Relaxed surfaces of Ni4B3 (Pnma)

Miller indices refer to the conventional cell with roughly a = 12.0 Å, b = 3.0 Å, c = 6.6 Å. A slab's termination, or an adsorbate's site, needn't be the most stable one. Unless it was free, the lattice is the bulk crystal's, which may come from another functional.

A (013) slab with H added as an adsorbate (B60HNi80), relaxed in r2SCAN with the first 72 atoms held:
141
Lattice="11.0631 0 0 0 11.835 0 0 0 21.954" pbc="T T F"
Ni 2.031 1.857 5.984
Ni 5.876 2.344 6.012
Ni 0.344 3.574 6.012
Ni 7.562 4.061 5.984
B 2.24 6.384 5.956
Ni 0.348 7.432 5.999
Ni 5.879 10.32 5.999
B 7.772 11.369 5.956
B 3.965 2.759 6.054
B 9.496 3.158 6.054
B 7.874 6.132 6.139
B 2.343 11.621 6.139
Ni 4.283 6.516 6.229
Ni 9.815 11.237 6.229
B 0.685 0.255 6.263
B 6.314 0.45 6.273
Ni 4.161 0.641 6.262
Ni 9.693 5.277 6.262
B 0.783 5.467 6.273
B 6.216 5.662 6.263
Ni 2.656 8.287 6.418
Ni 8.188 9.466 6.418
Ni 8.186 1.51 6.603
Ni 2.654 4.408 6.603
B 4.614 8.556 6.64
B 10.146 9.197 6.64
Ni 6.509 7.633 6.728
Ni 0.977 10.119 6.728
Ni 10.661 1.687 7.314
Ni 5.129 4.231 7.314
Ni 8.913 7.347 7.467
Ni 3.382 10.405 7.467
B 1.48 2.942 7.595
B 7.012 2.975 7.595
B 10.796 6.388 7.562
B 5.265 11.364 7.562
B 5.425 6.218 7.838
B 10.956 11.534 7.838
Ni 3.498 2.394 7.898
Ni 9.03 3.523 7.898
B 9.22 0.333 7.987
B 3.689 5.585 7.987
Ni 1.778 6.544 7.985
Ni 7.309 11.209 7.985
Ni 1.795 0.609 8.054
Ni 7.327 5.309 8.054
Ni 0.113 8.343 8.205
B 2.082 8.819 8.25
B 7.613 8.934 8.25
Ni 5.644 9.41 8.205
B 3.894 0.451 8.288
B 9.426 5.467 8.288
Ni 5.801 1.407 8.396
Ni 0.27 4.51 8.396
Ni 4.011 7.625 8.535
Ni 9.543 10.127 8.535
Ni 8.202 1.727 9.234
Ni 2.671 4.19 9.234
Ni 6.451 7.33 9.284
Ni 0.919 10.423 9.284
B 10.197 2.907 9.396
B 4.665 3.011 9.396
B 8.373 6.414 9.389
B 2.841 11.338 9.389
Ni 1.063 2.395 9.528
Ni 6.595 3.522 9.528
B 2.993 6.19 9.606
B 8.525 11.563 9.606
Ni 10.431 0.636 9.713
Ni 4.899 5.282 9.713
Ni 10.435 6.553 9.741
Ni 4.904 11.199 9.741
B 6.81 0.273 9.849
B 1.276 5.646 9.846
Ni 8.741 8.314 9.93
Ni 3.207 9.439 9.927
B 1.431 0.497 10.064
B 6.963 5.421 10.066
B 10.669 8.82 10.06
B 5.138 8.929 10.056
Ni 3.351 1.411 10.169
Ni 8.881 4.51 10.168
Ni 1.599 7.644 10.221
Ni 7.133 10.108 10.215
Ni 5.791 1.71 10.92
Ni 0.259 4.211 10.919
Ni 4.003 7.328 11.06
Ni 9.527 10.426 11.087
Ni 9.691 2.427 11.246
B 7.721 2.908 11.205
B 2.186 3.016 11.204
Ni 4.154 3.493 11.249
B 5.907 6.37 11.164
B 0.376 11.383 11.162
Ni 8.001 6.532 11.411
Ni 2.472 11.222 11.401
Ni 8.025 0.634 11.469
Ni 2.49 5.297 11.468
B 0.577 6.252 11.468
B 6.112 11.505 11.467
B 4.376 0.299 11.616
B 9.902 5.624 11.621
Ni 6.311 8.314 11.561
Ni 0.765 9.438 11.557
B 10.073 0.486 11.885
B 4.538 5.448 11.888
B 2.786 8.895 11.86
B 8.308 8.851 11.856
Ni 0.89 1.428 11.987
Ni 6.416 4.487 11.988
Ni 10.208 7.605 12.137
Ni 4.674 10.146 12.143
Ni 3.291 1.716 12.726
Ni 8.827 4.194 12.722
B 5.184 2.641 12.814
B 10.721 3.285 12.812
Ni 7.152 10.344 12.836
Ni 1.611 7.429 12.852
Ni 7.142 2.376 13.039
Ni 1.615 3.551 13.035
Ni 5.517 0.603 13.225
Ni 11.047 5.32 13.225
B 9.11 6.157 13.197
B 3.488 6.369 13.173
Ni 5.65 6.567 13.182
Ni 0.096 11.187 13.18
B 9.023 11.408 13.177
B 3.585 11.583 13.19
B 1.924 0.213 13.313
B 7.456 5.693 13.323
Ni 3.918 8.259 13.443
B 5.822 8.677 13.391
B 0.32 9.083 13.414
B 7.56 0.481 13.5
Ni 9.452 1.526 13.456
Ni 3.923 4.408 13.453
B 2.029 5.453 13.499
Ni 7.782 7.779 13.513
Ni 9.462 9.497 13.484
Ni 2.235 9.979 13.473
H 8.718 8.562 14.543

A (013) slab with H added as an adsorbate (B60HNi80), relaxed in r2SCAN with the first 72 atoms held:
141
Lattice="11.0631 0 0 0 11.835 0 0 0 21.954" pbc="T T F"
Ni 2.031 1.857 5.984
Ni 5.876 2.344 6.012
Ni 0.344 3.574 6.012
Ni 7.562 4.061 5.984
B 2.24 6.384 5.956
Ni 0.348 7.432 5.999
Ni 5.879 10.32 5.999
B 7.772 11.369 5.956
B 3.965 2.759 6.054
B 9.496 3.158 6.054
B 7.874 6.132 6.139
B 2.343 11.621 6.139
Ni 4.283 6.516 6.229
Ni 9.815 11.237 6.229
B 0.685 0.255 6.263
B 6.314 0.45 6.273
Ni 4.161 0.641 6.262
Ni 9.693 5.277 6.262
B 0.783 5.467 6.273
B 6.216 5.662 6.263
Ni 2.656 8.287 6.418
Ni 8.188 9.466 6.418
Ni 8.186 1.51 6.603
Ni 2.654 4.408 6.603
B 4.614 8.556 6.64
B 10.146 9.197 6.64
Ni 6.509 7.633 6.728
Ni 0.977 10.119 6.728
Ni 10.661 1.687 7.314
Ni 5.129 4.231 7.314
Ni 8.913 7.347 7.467
Ni 3.382 10.405 7.467
B 1.48 2.942 7.595
B 7.012 2.975 7.595
B 10.796 6.388 7.562
B 5.265 11.364 7.562
B 5.425 6.218 7.838
B 10.956 11.534 7.838
Ni 3.498 2.394 7.898
Ni 9.03 3.523 7.898
B 9.22 0.333 7.987
B 3.689 5.585 7.987
Ni 1.778 6.544 7.985
Ni 7.309 11.209 7.985
Ni 1.795 0.609 8.054
Ni 7.327 5.309 8.054
Ni 0.113 8.343 8.205
B 2.082 8.819 8.25
B 7.613 8.934 8.25
Ni 5.644 9.41 8.205
B 3.894 0.451 8.288
B 9.426 5.467 8.288
Ni 5.801 1.407 8.396
Ni 0.27 4.51 8.396
Ni 4.011 7.625 8.535
Ni 9.543 10.127 8.535
Ni 8.202 1.727 9.234
Ni 2.671 4.19 9.234
Ni 6.451 7.33 9.284
Ni 0.919 10.423 9.284
B 10.197 2.907 9.396
B 4.665 3.011 9.396
B 8.373 6.414 9.389
B 2.841 11.338 9.389
Ni 1.063 2.395 9.528
Ni 6.595 3.522 9.528
B 2.993 6.19 9.606
B 8.525 11.563 9.606
Ni 10.431 0.636 9.713
Ni 4.899 5.282 9.713
Ni 10.435 6.553 9.741
Ni 4.904 11.199 9.741
B 6.809 0.268 9.848
B 1.275 5.645 9.845
Ni 8.739 8.312 9.926
Ni 3.208 9.44 9.926
B 1.435 0.497 10.066
B 6.958 5.42 10.066
B 10.67 8.821 10.059
B 5.135 8.921 10.056
Ni 3.346 1.42 10.192
Ni 8.89 4.506 10.168
Ni 1.6 7.642 10.218
Ni 7.131 10.106 10.223
Ni 5.796 1.706 10.914
Ni 0.28 4.195 10.943
Ni 4.004 7.325 11.054
Ni 9.536 10.425 11.058
B 7.724 2.902 11.192
B 2.183 3.038 11.209
Ni 4.169 3.496 11.238
B 5.903 6.359 11.171
B 0.38 11.381 11.163
Ni 9.689 2.427 11.253
Ni 8 6.525 11.4
Ni 2.481 11.227 11.402
Ni 8.03 0.62 11.466
Ni 2.492 5.299 11.46
B 0.581 6.248 11.466
B 6.109 11.501 11.467
B 4.373 0.317 11.634
B 9.906 5.62 11.611
Ni 6.296 8.307 11.56
Ni 0.776 9.441 11.553
B 10.075 0.472 11.89
B 4.53 5.441 11.908
B 2.794 8.892 11.86
B 8.315 8.859 11.858
Ni 0.902 1.422 11.976
Ni 6.41 4.475 12.004
Ni 10.201 7.61 12.124
Ni 4.67 10.15 12.15
Ni 8.819 4.21 12.722
Ni 3.31 1.753 12.805
B 5.235 2.648 12.785
B 10.692 3.285 12.827
Ni 1.606 7.435 12.847
Ni 7.149 10.322 12.851
Ni 7.175 2.366 13.03
Ni 1.579 3.548 13.088
Ni 5.539 0.601 13.226
Ni 11.035 5.33 13.225
B 9.115 6.181 13.188
B 3.476 6.348 13.155
Ni 5.635 6.547 13.204
Ni 0.111 11.191 13.191
B 9.027 11.377 13.176
B 3.591 11.584 13.194
B 1.928 0.195 13.312
B 7.458 5.707 13.317
Ni 3.922 8.245 13.439
B 5.828 8.673 13.404
B 0.311 9.075 13.398
Ni 9.459 9.484 13.441
B 7.577 0.46 13.498
Ni 9.472 1.507 13.457
Ni 3.864 4.355 13.469
B 2.006 5.468 13.498
Ni 7.761 7.775 13.472
Ni 2.242 9.973 13.47
H 2.887 2.985 13.944

A (013) slab with H added as an adsorbate (B60HNi80), relaxed in r2SCAN with the first 72 atoms held:
141
Lattice="11.0631 0 0 0 11.835 0 0 0 21.954" pbc="T T F"
Ni 2.031 1.857 5.984
Ni 5.876 2.344 6.012
Ni 0.344 3.574 6.012
Ni 7.562 4.061 5.984
B 2.24 6.384 5.956
Ni 0.348 7.432 5.999
Ni 5.879 10.32 5.999
B 7.772 11.369 5.956
B 3.965 2.759 6.054
B 9.496 3.158 6.054
B 7.874 6.132 6.139
B 2.343 11.621 6.139
Ni 4.283 6.516 6.229
Ni 9.815 11.237 6.229
B 0.685 0.255 6.263
B 6.314 0.45 6.273
Ni 4.161 0.641 6.262
Ni 9.693 5.277 6.262
B 0.783 5.467 6.273
B 6.216 5.662 6.263
Ni 2.656 8.287 6.418
Ni 8.188 9.466 6.418
Ni 8.186 1.51 6.603
Ni 2.654 4.408 6.603
B 4.614 8.556 6.64
B 10.146 9.197 6.64
Ni 6.509 7.633 6.728
Ni 0.977 10.119 6.728
Ni 10.661 1.687 7.314
Ni 5.129 4.231 7.314
Ni 8.913 7.347 7.467
Ni 3.382 10.405 7.467
B 1.48 2.942 7.595
B 7.012 2.975 7.595
B 10.796 6.388 7.562
B 5.265 11.364 7.562
B 5.425 6.218 7.838
B 10.956 11.534 7.838
Ni 3.498 2.394 7.898
Ni 9.03 3.523 7.898
B 9.22 0.333 7.987
B 3.689 5.585 7.987
Ni 1.778 6.544 7.985
Ni 7.309 11.209 7.985
Ni 1.795 0.609 8.054
Ni 7.327 5.309 8.054
Ni 0.113 8.343 8.205
B 2.082 8.819 8.25
B 7.613 8.934 8.25
Ni 5.644 9.41 8.205
B 3.894 0.451 8.288
B 9.426 5.467 8.288
Ni 5.801 1.407 8.396
Ni 0.27 4.51 8.396
Ni 4.011 7.625 8.535
Ni 9.543 10.127 8.535
Ni 8.202 1.727 9.234
Ni 2.671 4.19 9.234
Ni 6.451 7.33 9.284
Ni 0.919 10.423 9.284
B 10.197 2.907 9.396
B 4.665 3.011 9.396
B 8.373 6.414 9.389
B 2.841 11.338 9.389
Ni 1.063 2.395 9.528
Ni 6.595 3.522 9.528
B 2.993 6.19 9.606
B 8.525 11.563 9.606
Ni 10.431 0.636 9.713
Ni 4.899 5.282 9.713
Ni 10.435 6.553 9.741
Ni 4.904 11.199 9.741
B 6.81 0.264 9.849
B 1.278 5.647 9.848
Ni 8.742 8.31 9.925
Ni 3.209 9.44 9.924
B 1.427 0.497 10.063
B 6.96 5.42 10.069
B 10.669 8.828 10.057
B 5.136 8.934 10.066
Ni 3.349 1.411 10.167
Ni 8.882 4.505 10.169
Ni 1.601 7.646 10.218
Ni 7.128 10.093 10.219
Ni 5.795 1.708 10.919
Ni 0.261 4.208 10.917
Ni 3.999 7.318 11.07
Ni 9.531 10.427 11.058
Ni 9.692 2.423 11.247
B 7.723 2.891 11.198
B 2.186 3.022 11.199
Ni 4.158 3.487 11.242
B 5.905 6.372 11.174
B 0.374 11.383 11.164
Ni 8 6.533 11.399
Ni 2.467 11.23 11.4
Ni 8.026 0.623 11.468
Ni 2.49 5.283 11.468
B 0.584 6.252 11.465
B 6.115 11.5 11.466
B 4.377 0.311 11.61
B 9.911 5.617 11.611
Ni 6.265 8.317 11.595
Ni 0.772 9.439 11.559
B 10.071 0.471 11.892
B 4.538 5.429 11.884
B 2.789 8.902 11.852
B 8.316 8.861 11.851
Ni 0.891 1.431 11.984
Ni 6.425 4.471 11.98
Ni 10.205 7.6 12.142
Ni 4.652 10.172 12.108
Ni 3.296 1.722 12.728
Ni 8.833 4.197 12.721
B 5.194 2.638 12.812
B 10.726 3.27 12.813
Ni 1.636 7.429 12.849
Ni 7.161 10.328 12.845
Ni 7.151 2.365 13.037
Ni 1.616 3.541 13.038
B 3.486 6.348 13.149
Ni 5.523 0.595 13.22
Ni 11.058 5.313 13.219
B 9.131 6.162 13.191
Ni 5.658 6.515 13.19
Ni 0.117 11.197 13.194
B 9.025 11.386 13.187
B 3.587 11.595 13.186
B 1.929 0.224 13.314
B 7.476 5.681 13.306
Ni 3.925 4.384 13.447
Ni 3.955 8.246 13.42
B 0.314 9.085 13.407
Ni 9.468 9.493 13.437
B 7.566 0.466 13.503
Ni 9.46 1.515 13.453
B 2.033 5.441 13.5
Ni 7.803 7.769 13.467
B 5.879 8.698 13.49
Ni 2.253 9.984 13.467
H 5.106 8.791 14.519

A (013) slab with S added as an adsorbate (B60Ni80S), relaxed in r2SCAN with the first 72 atoms held:
141
Lattice="11.0631 0 0 0 11.835 0 0 0 21.954" pbc="T T F"
Ni 2.031 1.857 5.984
Ni 5.876 2.344 6.012
Ni 0.344 3.574 6.012
Ni 7.562 4.061 5.984
B 2.24 6.384 5.956
Ni 0.348 7.432 5.999
Ni 5.879 10.32 5.999
B 7.772 11.369 5.956
B 3.965 2.759 6.054
B 9.496 3.158 6.054
B 7.874 6.132 6.139
B 2.343 11.621 6.139
Ni 4.283 6.516 6.229
Ni 9.815 11.237 6.229
B 0.685 0.255 6.263
B 6.314 0.45 6.273
Ni 4.161 0.641 6.262
Ni 9.693 5.277 6.262
B 0.783 5.467 6.273
B 6.216 5.662 6.263
Ni 2.656 8.287 6.418
Ni 8.188 9.466 6.418
Ni 8.186 1.51 6.603
Ni 2.654 4.408 6.603
B 4.614 8.556 6.64
B 10.146 9.197 6.64
Ni 6.509 7.633 6.728
Ni 0.977 10.119 6.728
Ni 10.661 1.687 7.314
Ni 5.129 4.231 7.314
Ni 8.913 7.347 7.467
Ni 3.382 10.405 7.467
B 1.48 2.942 7.595
B 7.012 2.975 7.595
B 10.796 6.388 7.562
B 5.265 11.364 7.562
B 5.425 6.218 7.838
B 10.956 11.534 7.838
Ni 3.498 2.394 7.898
Ni 9.03 3.523 7.898
B 9.22 0.333 7.987
B 3.689 5.585 7.987
Ni 1.778 6.544 7.985
Ni 7.309 11.209 7.985
Ni 1.795 0.609 8.054
Ni 7.327 5.309 8.054
Ni 0.113 8.343 8.205
B 2.082 8.819 8.25
B 7.613 8.934 8.25
Ni 5.644 9.41 8.205
B 3.894 0.451 8.288
B 9.426 5.467 8.288
Ni 5.801 1.407 8.396
Ni 0.27 4.51 8.396
Ni 4.011 7.625 8.535
Ni 9.543 10.127 8.535
Ni 8.202 1.727 9.234
Ni 2.671 4.19 9.234
Ni 6.451 7.33 9.284
Ni 0.919 10.423 9.284
B 10.197 2.907 9.396
B 4.665 3.011 9.396
B 8.373 6.414 9.389
B 2.841 11.338 9.389
Ni 1.063 2.395 9.528
Ni 6.595 3.522 9.528
B 2.993 6.19 9.606
B 8.525 11.563 9.606
Ni 10.431 0.636 9.713
Ni 4.899 5.282 9.713
Ni 10.435 6.553 9.741
Ni 4.904 11.199 9.741
B 6.811 0.267 9.837
B 1.276 5.644 9.843
Ni 8.746 8.313 9.922
Ni 3.211 9.439 9.929
B 1.429 0.496 10.063
B 6.96 5.432 10.075
B 10.671 8.822 10.063
B 5.141 8.905 10.07
Ni 3.349 1.416 10.169
Ni 8.881 4.512 10.168
Ni 1.599 7.641 10.218
Ni 7.119 10.085 10.208
Ni 5.797 1.718 10.916
Ni 0.259 4.209 10.916
Ni 3.996 7.316 11.044
Ni 9.522 10.418 11.072
Ni 9.7 2.422 11.242
B 7.729 2.896 11.196
B 2.187 3.023 11.203
Ni 4.161 3.487 11.24
B 5.902 6.37 11.196
B 0.378 11.373 11.158
Ni 8.007 6.551 11.407
Ni 2.48 11.231 11.398
B 6.107 11.534 11.431
Ni 8.033 0.64 11.453
Ni 2.486 5.277 11.463
B 0.587 6.242 11.469
B 4.376 0.33 11.616
B 9.911 5.619 11.61
Ni 6.262 8.307 11.642
Ni 0.787 9.436 11.555
B 10.077 0.468 11.881
B 4.539 5.438 11.892
B 8.286 8.797 11.873
B 2.814 8.87 11.862
Ni 0.893 1.418 11.985
Ni 6.431 4.467 11.968
Ni 10.228 7.604 12.128
Ni 4.673 10.189 12.162
Ni 3.292 1.727 12.737
Ni 8.842 4.18 12.714
B 5.194 2.64 12.817
B 10.717 3.265 12.818
Ni 7.186 10.409 12.767
Ni 1.627 7.418 12.852
Ni 7.159 2.377 13.042
Ni 1.601 3.534 13.039
B 3.46 6.32 13.134
Ni 5.537 0.605 13.224
Ni 11.049 5.312 13.225
B 9.122 6.162 13.182
Ni 0.111 11.171 13.188
B 9.041 11.382 13.164
B 3.58 11.604 13.184
B 1.922 0.208 13.315
B 7.487 5.627 13.297
Ni 5.632 6.419 13.287
Ni 3.903 4.353 13.443
Ni 3.975 8.211 13.41
B 0.308 9.066 13.394
Ni 9.442 9.462 13.441
B 7.605 0.492 13.503
Ni 9.484 1.512 13.451
B 2.014 5.434 13.502
Ni 7.735 7.681 13.546
B 5.839 9.079 13.455
Ni 2.257 9.973 13.463
S 5.809 7.991 14.922

A (013) slab with S added as an adsorbate (B60Ni80S), relaxed in r2SCAN with the first 72 atoms held:
141
Lattice="11.0631 0 0 0 11.835 0 0 0 21.954" pbc="T T F"
Ni 2.031 1.857 5.984
Ni 5.876 2.344 6.012
Ni 0.344 3.574 6.012
Ni 7.562 4.061 5.984
B 2.24 6.384 5.956
Ni 0.348 7.432 5.999
Ni 5.879 10.32 5.999
B 7.772 11.369 5.956
B 3.965 2.759 6.054
B 9.496 3.158 6.054
B 7.874 6.132 6.139
B 2.343 11.621 6.139
Ni 4.283 6.516 6.229
Ni 9.815 11.237 6.229
B 0.685 0.255 6.263
B 6.314 0.45 6.273
Ni 4.161 0.641 6.262
Ni 9.693 5.277 6.262
B 0.783 5.467 6.273
B 6.216 5.662 6.263
Ni 2.656 8.287 6.418
Ni 8.188 9.466 6.418
Ni 8.186 1.51 6.603
Ni 2.654 4.408 6.603
B 4.614 8.556 6.64
B 10.146 9.197 6.64
Ni 6.509 7.633 6.728
Ni 0.977 10.119 6.728
Ni 10.661 1.687 7.314
Ni 5.129 4.231 7.314
Ni 8.913 7.347 7.467
Ni 3.382 10.405 7.467
B 1.48 2.942 7.595
B 7.012 2.975 7.595
B 10.796 6.388 7.562
B 5.265 11.364 7.562
B 5.425 6.218 7.838
B 10.956 11.534 7.838
Ni 3.498 2.394 7.898
Ni 9.03 3.523 7.898
B 9.22 0.333 7.987
B 3.689 5.585 7.987
Ni 1.778 6.544 7.985
Ni 7.309 11.209 7.985
Ni 1.795 0.609 8.054
Ni 7.327 5.309 8.054
Ni 0.113 8.343 8.205
B 2.082 8.819 8.25
B 7.613 8.934 8.25
Ni 5.644 9.41 8.205
B 3.894 0.451 8.288
B 9.426 5.467 8.288
Ni 5.801 1.407 8.396
Ni 0.27 4.51 8.396
Ni 4.011 7.625 8.535
Ni 9.543 10.127 8.535
Ni 8.202 1.727 9.234
Ni 2.671 4.19 9.234
Ni 6.451 7.33 9.284
Ni 0.919 10.423 9.284
B 10.197 2.907 9.396
B 4.665 3.011 9.396
B 8.373 6.414 9.389
B 2.841 11.338 9.389
Ni 1.063 2.395 9.528
Ni 6.595 3.522 9.528
B 2.993 6.19 9.606
B 8.525 11.563 9.606
Ni 10.431 0.636 9.713
Ni 4.899 5.282 9.713
Ni 10.435 6.553 9.741
Ni 4.904 11.199 9.741
B 6.811 0.269 9.847
B 1.276 5.645 9.84
Ni 8.748 8.311 9.924
Ni 3.21 9.44 9.917
B 1.431 0.488 10.066
B 6.959 5.425 10.065
B 10.686 8.811 10.084
B 5.134 8.921 10.055
Ni 3.352 1.41 10.165
Ni 8.878 4.508 10.169
Ni 1.589 7.657 10.244
Ni 7.137 10.104 10.213
Ni 5.794 1.712 10.914
Ni 0.256 4.196 10.915
Ni 3.982 7.329 11.094
Ni 9.538 10.428 11.051
Ni 9.677 2.425 11.246
B 7.714 2.9 11.198
B 2.189 3.03 11.187
Ni 4.164 3.501 11.233
B 5.902 6.377 11.164
B 0.375 11.375 11.183
B 0.561 6.227 11.446
Ni 7.997 6.532 11.4
Ni 2.486 11.224 11.405
Ni 8.023 0.623 11.469
Ni 2.486 5.287 11.47
B 6.114 11.498 11.46
B 4.393 0.303 11.603
B 9.901 5.616 11.62
Ni 6.295 8.317 11.553
Ni 0.767 9.443 11.644
B 8.31 8.856 11.846
B 2.773 8.965 11.844
B 10.066 0.471 11.888
B 4.543 5.427 11.879
Ni 0.885 1.434 11.957
Ni 6.417 4.498 11.992
Ni 10.194 7.591 12.133
Ni 4.668 10.14 12.156
Ni 3.316 1.758 12.711
Ni 8.816 4.208 12.727
B 5.211 2.668 12.807
B 10.707 3.273 12.811
Ni 1.64 7.3 12.838
Ni 7.147 10.329 12.847
Ni 7.162 2.384 13.036
Ni 1.61 3.506 13.042
Ni 5.538 0.619 13.212
Ni 11.055 5.287 13.213
B 9.11 6.176 13.191
B 3.508 6.307 13.189
Ni 5.605 6.58 13.193
Ni 0.112 11.249 13.225
B 9.016 11.395 13.194
B 3.615 11.652 13.18
B 1.943 0.313 13.284
B 7.446 5.72 13.311
B 5.767 8.684 13.384
Ni 9.454 9.506 13.41
B 7.573 0.483 13.509
Ni 9.469 1.52 13.456
Ni 3.937 4.361 13.458
B 2.066 5.347 13.516
Ni 7.753 7.784 13.468
Ni 3.828 8.25 13.499
Ni 2.326 10.163 13.543
B 0.313 9.079 13.569
S 1.609 8.488 14.779
